Relaxed structures from a DFT study of Fe on Si's site in SiO2 (P3221)

They can include metastable forms and reference structures, such as a clean host or a free molecule. Learned potentials proposed many of the starting structures, and made any amorphous part.

A periodic cell (FeO96Si47, net moment 4 μB), relaxed in r2SCAN:
144
Lattice="-12.2978 4.2601 0 -2.4596 -12.7802 0 7.3787 4.2601 10.8319" pbc="T T T"
Si -6.042 -10.513 0.006
Si -8.489 -6.292 0.037
Fe -13.437 -6.218 -0.001
O -4.574 -10.292 0.641
O -11.79 -6.202 0.584
O -2.157 -6.06 0.555
O -7.013 -6.024 0.628
O -9.548 -1.777 0.648
O -4.625 -1.76 0.64
O -11.989 2.52 0.641
O -7.069 2.529 0.628
O -4.581 -6.767 1.181
O -12.013 -2.531 1.152
O -7.082 -2.51 1.159
O -2.157 -2.479 1.157
O -9.526 1.782 1.16
O -4.602 1.779 1.163
O -9.39 -6.837 1.27
O -2.092 -10.964 1.411
Si -6.042 -6.527 1.821
Si -1.187 -6.534 1.762
Si -8.538 -2.27 1.809
Si -3.617 -2.257 1.803
Si -10.988 2.003 1.8
Si -6.07 2.015 1.793
Si -3.629 -10.739 1.876
Si -10.88 -6.632 1.855
O -1.714 -7.903 2.429
O -4.127 -3.644 2.448
O -11.508 0.603 2.411
O -6.604 0.63 2.423
O -11.449 -7.987 2.503
O -6.572 -7.906 2.468
O -9.061 -3.652 2.454
O -1.711 0.645 2.471
O -1.131 -5.383 2.898
O -3.653 -9.602 3.026
O -10.895 -5.466 2.973
O -5.987 -5.408 2.985
O 1.364 -1.158 2.984
O -8.457 -1.146 2.967
O -3.554 -1.147 2.977
O -6 3.121 2.969
Si -7.521 -8.523 3.623
Si -2.638 -8.495 3.618
Si -9.996 -4.287 3.607
Si -0.169 -4.269 3.56
Si -5.064 -4.247 3.619
Si -7.522 0.007 3.599
Si -2.627 -0.002 3.63
Si -9.996 4.236 3.641
O -10.984 -3.171 4.221
O -6.012 -3.101 4.242
O -1.075 -3.104 4.209
O -8.467 1.142 4.247
O -8.463 -7.378 4.258
O -3.527 -7.317 4.256
O -3.576 1.121 4.288
O 1.378 1.144 4.254
O 0.742 -4.919 4.724
O -1.694 -9.136 4.764
O -9.057 -4.874 4.785
O -4.137 -4.837 4.806
O -6.568 -0.595 4.759
O -1.663 -0.612 4.774
O -9.099 3.625 4.835
O -4.146 3.63 4.8
Si -8.533 -6.26 5.422
Si 1.272 -6.295 5.37
Si -3.606 -6.223 5.437
Si -6.065 -1.983 5.41
Si -1.123 -2 5.389
Si -8.537 2.241 5.431
Si -3.629 2.245 5.447
Si 1.298 2.267 5.414
O -9.546 -1.807 5.963
O 0.341 -1.771 6.027
O -7.072 2.499 6.048
O -7.072 -6.025 6.059
O -2.15 -5.985 6.087
O -4.603 -1.777 6.06
O -2.17 2.468 6.093
O 2.758 2.512 6.057
O -4.609 -6.77 6.579
O 0.302 -6.771 6.572
O -7.086 -2.461 6.567
O -2.116 -2.507 6.554
O 2.781 -2.542 6.606
O -4.628 1.745 6.616
O 0.302 1.766 6.585
O -7.078 6.021 6.585
Si -6.069 -6.536 7.218
Si -1.147 -6.524 7.234
Si -8.566 -2.253 7.167
Si -3.575 -2.29 7.198
Si 1.315 -2.265 7.222
Si -6.094 1.997 7.232
Si 3.759 2.008 7.222
Si -1.15 1.986 7.251
O -4.043 -3.712 7.803
O -9.061 -3.633 7.838
O -1.681 -7.912 7.857
O 0.769 -3.64 7.858
O -6.652 0.623 7.868
O -1.636 0.597 7.915
O 3.239 0.626 7.87
O -4.138 4.862 7.858
O 3.702 -5.352 8.293
O -5.983 -5.419 8.38
O -1.056 -5.433 8.422
O -3.508 -1.187 8.379
O 1.369 -1.132 8.376
O -6.033 3.122 8.389
O -1.092 3.118 8.405
O 3.83 3.127 8.385
Si 2.316 -8.509 9.015
Si -5.032 -4.254 8.963
Si -0.13 -4.269 9.042
Si 4.603 -4.204 8.965
Si 2.286 0.025 9.027
Si -5.074 4.25 9.026
Si -0.16 4.274 9.033
Si -2.592 -0.043 9.052
O -5.992 -3.032 9.426
O 3.687 -3.014 9.559
O 1.342 1.182 9.638
O 1.387 -7.367 9.67
O -1.076 -3.138 9.693
O -3.549 1.096 9.678
O -5.994 5.402 9.675
O -1.088 5.44 9.652
O 0.832 -4.861 10.198
O -4.158 -4.84 10.195
O -1.694 -0.662 10.248
O 3.193 -0.56 10.234
O -6.89 -0.54 10.239
O -4.138 3.612 10.177
O 0.766 3.671 10.215
O 5.723 3.653 10.169
Si 3.727 -1.973 10.802
Si -3.622 2.23 10.828
Si 1.291 2.275 10.83
Si 6.231 2.273 10.827
Si -1.155 6.554 10.823

A periodic cell (FeO96Si47, charge -1, net moment 5 μB), relaxed in r2SCAN:
144
Lattice="-12.2978 4.2601 0 -2.4596 -12.7802 0 7.3787 4.2601 10.8319" pbc="T T T"
Si -3.607 -6.279 0
Si -11.003 -1.951 0.023
Si -6.07 -1.989 0.016
Si -8.55 2.249 0.013
O -4.627 -10.261 0.646
O -12.012 -6.069 0.639
O -7.059 -6.027 0.643
O -2.152 -6.03 0.646
O -9.54 -1.698 0.647
O -7.084 2.527 0.629
O -4.614 -1.755 0.666
O -11.991 2.464 0.651
O -2.16 -2.531 1.141
O -4.63 1.773 1.124
O -2.17 -11.015 1.151
O -9.528 -6.757 1.151
O -4.604 -6.78 1.169
O -11.988 -2.472 1.199
O -7.088 -2.468 1.175
O -9.51 1.696 1.189
Si -3.62 -10.77 1.806
Si -10.991 -6.537 1.792
Si -6.065 -6.535 1.806
Si -1.158 -6.509 1.828
Si -3.601 -2.271 1.819
Si -8.552 -2.229 1.806
Si -10.973 1.966 1.806
Si -6.082 2.008 1.783
O -6.584 -7.923 2.443
O -9.076 -3.616 2.437
O -11.471 0.564 2.423
O -6.623 0.626 2.413
O -11.486 -7.915 2.471
O -1.681 -7.884 2.488
O -4.141 -3.647 2.461
O -1.674 0.632 2.461
O -10.931 -5.401 2.945
O -3.558 -9.643 2.965
O -6.009 -5.42 2.968
O -1.106 -5.381 2.982
O -3.497 -1.152 2.972
O 1.402 -1.163 2.961
O -8.518 -1.107 2.964
O -6.001 3.109 2.965
Si -7.517 -8.535 3.612
Si -2.635 -8.507 3.638
Si -10.001 -4.258 3.595
Si -0.133 -4.251 3.598
Si -5.108 -4.247 3.616
Si -7.568 0.033 3.589
Si -2.575 -0.014 3.645
Si -9.983 4.251 3.621
O -6.097 -3.114 4.189
O -1.011 -3.041 4.17
O 1.367 1.142 4.241
O -8.484 1.201 4.223
O -8.447 -7.384 4.251
O -3.577 -7.37 4.285
O -10.946 -3.13 4.254
O -3.531 1.124 4.276
O -1.714 -9.151 4.801
O -9.059 -4.884 4.751
O -4.193 -4.872 4.793
O 0.784 -4.879 4.773
O -6.667 -0.592 4.754
O -1.607 -0.599 4.793
O -4.126 3.622 4.773
O -9.056 3.669 4.813
Si -8.535 -6.259 5.409
Si 1.298 -6.265 5.415
Si -6.058 -1.969 5.356
Si -1.02 -1.984 5.409
Si -3.6 2.246 5.434
Si 1.281 2.241 5.424
Si -8.5 2.283 5.424
Si -3.663 -6.243 5.451
O -4.578 -1.703 5.836
O 0.509 -1.723 5.917
O -7.019 2.514 6.021
O -7.094 -6.013 6.082
O -2.191 -6.012 6.067
O -9.538 -1.785 6.052
O -2.14 2.499 6.068
O 2.739 2.497 6.067
O -4.656 -6.769 6.615
O 0.282 -6.751 6.572
O -1.825 -2.565 6.64
O -7.05 -2.474 6.551
O 2.868 -2.494 6.642
O 0.296 1.717 6.593
O -4.593 1.77 6.615
O -7.094 6.018 6.557
Si -1.172 -6.492 7.222
Fe -3.556 -2.362 7.222
Si -8.503 -2.269 7.199
Si 1.365 -2.24 7.186
Si -6.067 1.986 7.222
Si -1.163 1.968 7.245
Si 3.758 2.009 7.222
Si -6.122 -6.563 7.257
O -4.246 -3.963 7.803
O 0.81 -3.613 7.828
O -6.617 0.602 7.828
O -4.195 4.788 7.802
O -1.675 -7.881 7.871
O -9.015 -3.658 7.85
O -1.713 0.607 7.892
O 3.253 0.632 7.885
O -1.078 -5.37 8.376
O 3.825 -5.418 8.375
O 1.374 -1.124 8.362
O -6.048 3.074 8.422
O -1.065 3.107 8.392
O 3.846 3.135 8.377
O -6.141 -5.564 8.527
O -3.615 -1.148 8.607
Si 2.337 -8.51 9.019
Si -5.151 -4.369 9.034
Si -0.142 -4.21 8.992
Si -7.524 -0.02 9.01
Si 2.309 0.001 9.034
Si -5.107 4.241 9.02
Si -0.143 4.263 9.028
Si -2.645 0 9.087
O 1.403 -7.353 9.643
O -6.029 5.416 9.631
O -6.058 -3.169 9.65
O -1.064 -3.066 9.651
O 3.844 -3.137 9.671
O 1.379 1.142 9.693
O -3.533 1.217 9.69
O -1.087 5.401 9.671
O 0.792 -4.849 10.158
O -6.587 -0.641 10.167
O 3.239 -0.638 10.191
O 5.706 3.647 10.202
O -4.177 3.687 10.22
O 0.804 3.653 10.188
O -4.24 -4.906 10.272
O -1.634 -0.538 10.254
Si 1.305 -6.233 10.806
Si -6.079 -2.038 10.799
Si -1.147 -1.961 10.827
Si 6.228 2.25 10.823

A periodic cell (FeO96Si47, charge +1, net moment 3 μB), relaxed in HSEsol:
144
Lattice="-12.3311 4.2716 0 -2.4662 -12.8149 0 7.3987 4.2716 10.8366" pbc="T T T"
Si -13.485 -6.276 0.013
Si -8.58 -6.291 0.029
Si -3.624 -6.287 0.009
Si -11.032 -2.027 0.007
Si -8.586 2.272 0.025
O -4.666 -1.765 0.635
O -7.119 2.483 0.637
O -12.051 2.552 0.643
O -4.651 -10.324 0.662
O -7.129 -6.052 0.667
O -12.051 -6.03 0.689
O -2.188 -6.044 0.685
O -9.585 -1.775 0.661
O -2.185 -11.047 1.144
O -4.657 -6.774 1.144
O -7.122 -2.506 1.142
O -2.191 -2.467 1.109
O -4.661 1.771 1.117
O -9.599 -6.776 1.172
O -12.048 -2.504 1.161
O -9.594 1.831 1.188
Si -3.625 -10.808 1.807
Si -11.04 -6.518 1.839
Si -6.096 -6.529 1.807
Si -1.159 -6.528 1.821
Si -8.562 -2.257 1.806
Si -3.633 -2.241 1.775
Si -6.098 2.011 1.793
Si -11.057 2.064 1.807
O -4.13 -3.619 2.442
O 0.745 -3.591 2.425
O -11.566 -7.88 2.505
O -6.603 -7.898 2.47
O -1.67 -7.893 2.497
O -9.066 -3.629 2.471
O -6.605 0.638 2.452
O -1.672 0.64 2.47
O -5.992 -5.396 2.946
O -3.55 -1.122 2.924
O -6.004 3.144 2.929
O -3.531 -9.677 2.951
O -10.936 -5.384 2.979
O -1.058 -5.408 2.976
O -8.468 -1.131 2.952
O 1.349 -1.103 2.97
Si -2.596 -8.564 3.621
Si -7.54 -8.549 3.604
Si -9.977 -4.275 3.625
Si -5.06 -4.259 3.585
Si -0.142 -4.243 3.589
Si -7.526 -0.003 3.606
Si -2.62 -0.003 3.601
Si -10.031 4.276 3.64
O -8.473 -7.423 4.269
O -3.536 -7.445 4.309
O -1.078 -3.154 4.297
O -10.884 -3.122 4.308
O -5.982 -3.145 4.273
O -8.458 1.123 4.267
O -3.56 1.123 4.252
O 1.363 1.117 4.322
O -4.119 -4.92 4.73
O 0.86 -4.855 4.704
O -6.593 -0.649 4.747
O -4.144 3.622 4.748
O -1.676 -9.187 4.783
O -9.044 -4.919 4.762
O -1.705 -0.652 4.755
O -9.096 3.613 4.767
Si -8.553 -6.302 5.418
Si -3.681 -6.295 5.402
Si 1.441 -6.185 5.352
Si -6.066 -2.01 5.411
Si -1.174 -2.008 5.424
Si -8.57 2.243 5.415
Si -3.649 2.242 5.401
Si 1.285 2.251 5.453
O -2.137 -5.992 6
O -9.477 -1.684 6.047
O -7.103 -6.077 6.078
O -4.619 -1.765 6.06
O 0.272 -1.743 6.073
O -7.14 2.498 6.094
O -2.2 2.47 6.061
O 2.732 2.504 6.1
O 2.727 -2.539 6.542
O -4.667 1.766 6.549
O -4.621 -6.728 6.612
O 0.409 -6.617 6.581
O -7.066 -2.5 6.576
O -2.172 -2.505 6.587
O 0.264 1.809 6.618
O -7.12 6.041 6.557
Fe -1.147 -6.557 7.225
Si -6.098 -6.52 7.25
Si -3.628 -2.26 7.225
Si 1.296 -2.251 7.2
Si -8.507 -2.233 7.224
Si -6.1 2.022 7.225
Si -1.212 1.979 7.226
Si 3.772 2.01 7.225
O 3.234 -7.868 7.832
O 0.739 -3.634 7.838
O -1.873 -7.934 7.868
O -4.144 -3.643 7.863
O -1.701 0.598 7.874
O 3.261 0.643 7.893
O -6.595 0.654 7.902
O -4.098 4.912 7.908
O -6.026 -5.379 8.377
O -1.141 -5.417 8.45
O 3.893 -5.403 8.389
O -3.561 -1.154 8.39
O 1.415 -1.158 8.372
O -1.202 3.093 8.403
O -5.993 3.161 8.356
O 3.864 3.158 8.35
Si 2.34 -8.531 8.997
Si -5.073 -4.259 9.026
Si -0.107 -4.232 9.049
Si -7.516 0.009 9.049
Si -2.625 -0.023 9.039
Si 2.336 -0.016 9.032
Si -5.057 4.271 9.035
Si -0.297 4.203 9.098
O 1.395 -7.413 9.667
O -1.079 -3.165 9.72
O -5.982 -3.121 9.695
O 3.867 -3.143 9.703
O -3.541 1.113 9.703
O 1.383 1.101 9.688
O -5.981 5.413 9.683
O -1.158 5.371 9.746
O 0.816 -4.932 10.141
O 0.748 3.593 10.141
O 5.75 3.65 10.129
O -4.128 -4.915 10.153
O -1.685 -0.664 10.177
O -6.591 -0.627 10.199
O 3.267 -0.645 10.181
O -4.143 3.614 10.183
Si 1.316 -6.305 10.829
Si 1.292 2.231 10.824
Si 6.244 2.282 10.81

A periodic cell (FeO96Si47, net moment 4 μB), relaxed in HSEsol:
144
Lattice="-12.3311 4.2716 0 -2.4662 -12.8149 0 7.3987 4.2716 10.8366" pbc="T T T"
Si -6.065 -10.555 0.007
Si -8.52 -6.326 0.04
Si -6.116 -2.007 -0.001
O -11.871 -6.238 0.612
O -2.194 -6.089 0.574
O -4.616 -10.322 0.665
O -7.065 -6.046 0.659
O -9.608 -1.789 0.677
O -4.675 -1.776 0.668
O -12.057 2.523 0.669
O -7.119 2.527 0.653
O -12.078 -2.534 1.124
O -7.138 -2.514 1.132
O -2.199 -2.476 1.128
O -9.585 1.799 1.131
O -4.645 1.794 1.138
O -9.453 -6.854 1.244
O -4.626 -6.777 1.16
O -2.124 -10.967 1.387
Si -6.066 -6.529 1.826
Si -1.198 -6.538 1.758
Si -8.571 -2.262 1.811
Si -3.636 -2.246 1.803
Si -11.027 2.024 1.799
Si -6.092 2.036 1.793
Si -3.646 -10.743 1.878
Si -10.923 -6.641 1.854
O -11.527 0.636 2.433
O -11.468 -7.981 2.536
O -6.579 -7.892 2.499
O -1.709 -7.892 2.454
O -9.079 -3.628 2.484
O -4.125 -3.618 2.48
O -6.609 0.666 2.452
O -1.701 0.688 2.499
O -10.904 -5.459 2.942
O -1.111 -5.371 2.865
O -8.453 -1.124 2.942
O -3.538 -1.119 2.947
O -5.992 3.157 2.942
O -3.646 -9.595 3.005
O -5.977 -5.395 2.964
O 1.389 -1.138 2.961
Si -7.524 -8.547 3.626
Si -2.628 -8.514 3.62
Si -10.01 -4.303 3.608
Si -5.059 -4.256 3.624
Si -0.151 -4.283 3.555
Si -7.523 0.007 3.601
Si -2.612 0.001 3.629
Si -10.008 4.245 3.646
O -11.001 -3.213 4.247
O -1.05 -3.141 4.235
O -8.462 -7.425 4.289
O -3.508 -7.356 4.288
O -6.006 -3.132 4.271
O -8.466 1.119 4.276
O -3.558 1.096 4.32
O 1.403 1.124 4.279
O -1.689 -9.193 4.737
O 0.755 -4.972 4.689
O -6.574 -0.628 4.735
O -1.648 -0.647 4.74
O -9.074 -4.922 4.76
O -4.137 -4.877 4.787
O -9.121 3.598 4.817
O -4.148 3.603 4.776
Si -8.567 -6.292 5.426
Si 1.264 -6.333 5.367
Si -3.624 -6.25 5.444
Si -6.089 -2.001 5.413
Si -1.129 -2.021 5.386
Si -8.57 2.228 5.436
Si 1.29 2.259 5.414
Si -3.648 2.234 5.452
O -9.605 -1.828 5.982
O -7.129 -6.045 6.095
O -2.193 -6.004 6.126
O -4.647 -1.788 6.089
O 0.314 -1.784 6.053
O -7.125 2.497 6.079
O -2.213 2.468 6.129
O 2.728 2.51 6.085
O 0.266 -6.78 6.546
O -7.136 -2.457 6.545
O -2.153 -2.502 6.524
O -4.659 -6.779 6.554
O 2.759 -2.55 6.588
O -4.676 1.753 6.593
O 0.266 1.778 6.559
O -7.135 6.044 6.56
Si -6.095 -6.535 7.224
Si -1.159 -6.527 7.24
Si -3.59 -2.28 7.198
Si 1.312 -2.259 7.225
Si -8.6 -2.244 7.165
Si -6.12 2.016 7.237
Si 3.757 2.029 7.224
Si -1.163 2.006 7.256
O -4.037 -3.691 7.826
O -1.674 -7.903 7.888
O 3.255 -7.878 7.867
O 0.779 -3.618 7.887
O -1.628 0.631 7.947
O -6.659 0.657 7.903
O 3.257 0.663 7.902
O -4.138 4.912 7.893
O 3.727 -5.334 8.258
O -5.973 -5.402 8.357
O -1.033 -5.426 8.405
O -3.491 -1.165 8.355
O 1.399 -1.113 8.352
O -1.07 3.15 8.384
O -6.024 3.156 8.366
O 3.861 3.165 8.358
Si 2.34 -8.531 9.016
Si -5.021 -4.26 8.965
Si -0.112 -4.281 9.047
Si 4.627 -4.219 8.968
Si 2.307 0.025 9.032
Si -5.069 4.261 9.032
Si -0.143 4.286 9.038
Si -2.58 -0.044 9.057
O -5.973 -3.052 9.456
O 3.713 -3.05 9.587
O 1.416 -7.414 9.703
O -1.052 -3.172 9.725
O -3.533 1.073 9.709
O 1.364 1.16 9.667
O -5.986 5.388 9.711
O -1.068 5.432 9.68
O 5.751 3.628 10.141
O -4.153 -4.88 10.173
O 0.849 -4.906 10.176
O -1.69 -0.699 10.228
O -6.907 -0.595 10.212
O 3.208 -0.592 10.216
O -4.137 3.586 10.154
O 0.776 3.649 10.198
Fe -6.088 -1.984 10.835
Si 3.727 -1.994 10.806
Si -3.639 2.22 10.833
Si 6.239 2.264 10.831
Si -1.164 6.56 10.826

A periodic cell (FeO96Si47, charge -1, net moment 5 μB), relaxed in HSEsol:
144
Lattice="-12.3311 4.2716 0 -2.4662 -12.8149 0 7.3987 4.2716 10.8366" pbc="T T T"
Si -11.044 -1.974 0.027
Si -6.092 -2.01 0.02
Si -8.581 2.24 0.016
O -4.678 -10.289 0.673
O -12.081 -6.097 0.662
O -7.115 -6.061 0.675
O -2.192 -6.06 0.673
O -4.66 -1.768 0.7
O -9.602 -1.709 0.676
O -12.054 2.466 0.674
O -7.137 2.533 0.657
O -2.215 -11.03 1.124
O -9.592 -6.778 1.121
O -4.651 -6.799 1.135
O -7.141 -2.465 1.148
O -2.196 -2.524 1.115
O -4.678 1.789 1.088
O -12.055 -2.472 1.18
O -9.567 1.71 1.169
Si -3.643 -10.776 1.806
Si -11.033 -6.544 1.79
Si -6.087 -6.544 1.806
Si -1.172 -6.512 1.832
Si -3.614 -2.261 1.823
Si -8.584 -2.218 1.807
Si -11.012 1.987 1.807
Si -6.105 2.031 1.781
O -11.494 0.597 2.445
O -6.628 0.661 2.434
O -11.513 -7.903 2.499
O -6.584 -7.915 2.479
O -1.677 -7.869 2.526
O -9.092 -3.591 2.465
O -4.131 -3.625 2.493
O -1.672 0.676 2.489
O -3.549 -9.636 2.939
O -10.937 -5.391 2.912
O -5.992 -5.411 2.937
O -8.517 -1.081 2.937
O 1.425 -1.143 2.938
O -5.988 3.14 2.939
O -1.092 -5.366 2.956
O -3.477 -1.129 2.95
Si -7.517 -8.562 3.617
Si -2.63 -8.526 3.645
Si -10.011 -4.272 3.593
Si -5.101 -4.258 3.616
Si -0.117 -4.263 3.597
Si -7.567 0.035 3.586
Si -2.562 -0.011 3.648
Si -9.998 4.263 3.624
O -6.094 -3.147 4.205
O -0.989 -3.074 4.201
O -8.479 1.181 4.248
O -8.446 -7.434 4.282
O -3.569 -7.413 4.32
O -10.954 -3.171 4.284
O -3.518 1.099 4.311
O 1.39 1.121 4.27
O -9.072 -4.935 4.72
O 0.798 -4.93 4.741
O -6.668 -0.626 4.722
O -1.717 -9.21 4.781
O -4.197 -4.914 4.774
O -1.595 -0.628 4.767
O -9.076 3.646 4.792
O -4.126 3.597 4.754
Si -8.569 -6.294 5.41
Si 1.29 -6.3 5.414
Si -6.082 -1.993 5.352
Si -1.025 -1.999 5.413
Si -3.616 2.236 5.442
Si 1.273 2.232 5.429
Si -8.527 2.276 5.426
Si -3.684 -6.27 5.458
O -4.621 -1.73 5.864
O 0.49 -1.731 5.935
O -7.064 2.518 6.045
O -7.15 -6.039 6.112
O -2.232 -6.034 6.099
O -9.601 -1.799 6.08
O -2.177 2.498 6.1
O 2.71 2.497 6.099
O 0.246 -6.761 6.544
O -7.106 -2.474 6.519
O -7.151 6.042 6.53
O -4.704 -6.771 6.599
O -1.858 -2.552 6.627
O 2.853 -2.496 6.625
O 0.264 1.725 6.574
O -4.634 1.784 6.599
Si -1.185 -6.493 7.225
Fe -3.572 -2.358 7.225
Si -8.536 -2.262 7.197
Si 1.366 -2.229 7.187
Si -6.092 2.007 7.225
Si 3.758 2.032 7.225
Si -6.153 -6.57 7.263
Si -1.173 1.989 7.253
O -4.261 -3.939 7.823
O -4.199 4.824 7.825
O -1.668 -7.866 7.905
O -9.026 -3.638 7.876
O 0.815 -3.585 7.85
O -6.628 0.633 7.85
O -1.704 0.644 7.931
O 3.274 0.67 7.919
O 3.857 -5.411 8.35
O 1.405 -1.1 8.338
O -1.059 -5.356 8.351
O -6.048 3.104 8.406
O -1.041 3.142 8.37
O 3.88 3.172 8.352
O -6.145 -5.563 8.515
O -3.591 -1.136 8.586
Si 2.362 -8.53 9.02
Si -5.156 -4.384 9.037
Si -0.127 -4.217 8.992
Si -7.528 -0.023 9.008
Si 2.335 0.001 9.04
Si -5.106 4.25 9.024
Si -0.123 4.275 9.035
Si -2.632 -0.002 9.097
O 1.435 -7.391 9.669
O -6.059 -3.206 9.683
O 3.88 -3.173 9.696
O -1.046 -3.095 9.675
O 1.411 1.116 9.731
O -3.523 1.188 9.728
O -6.019 5.41 9.659
O -1.063 5.386 9.709
O 0.805 -4.889 10.129
O -6.592 -0.677 10.138
O -4.243 -4.953 10.249
O 3.262 -0.676 10.167
O -1.627 -0.569 10.244
O 0.824 3.628 10.165
O 5.732 3.627 10.179
O -4.182 3.661 10.201
Si 1.3 -6.258 10.805
Si -6.109 -2.059 10.802
Si -1.161 -1.984 10.833
Si 3.774 -2.044 10.833
Si 6.24 2.246 10.826
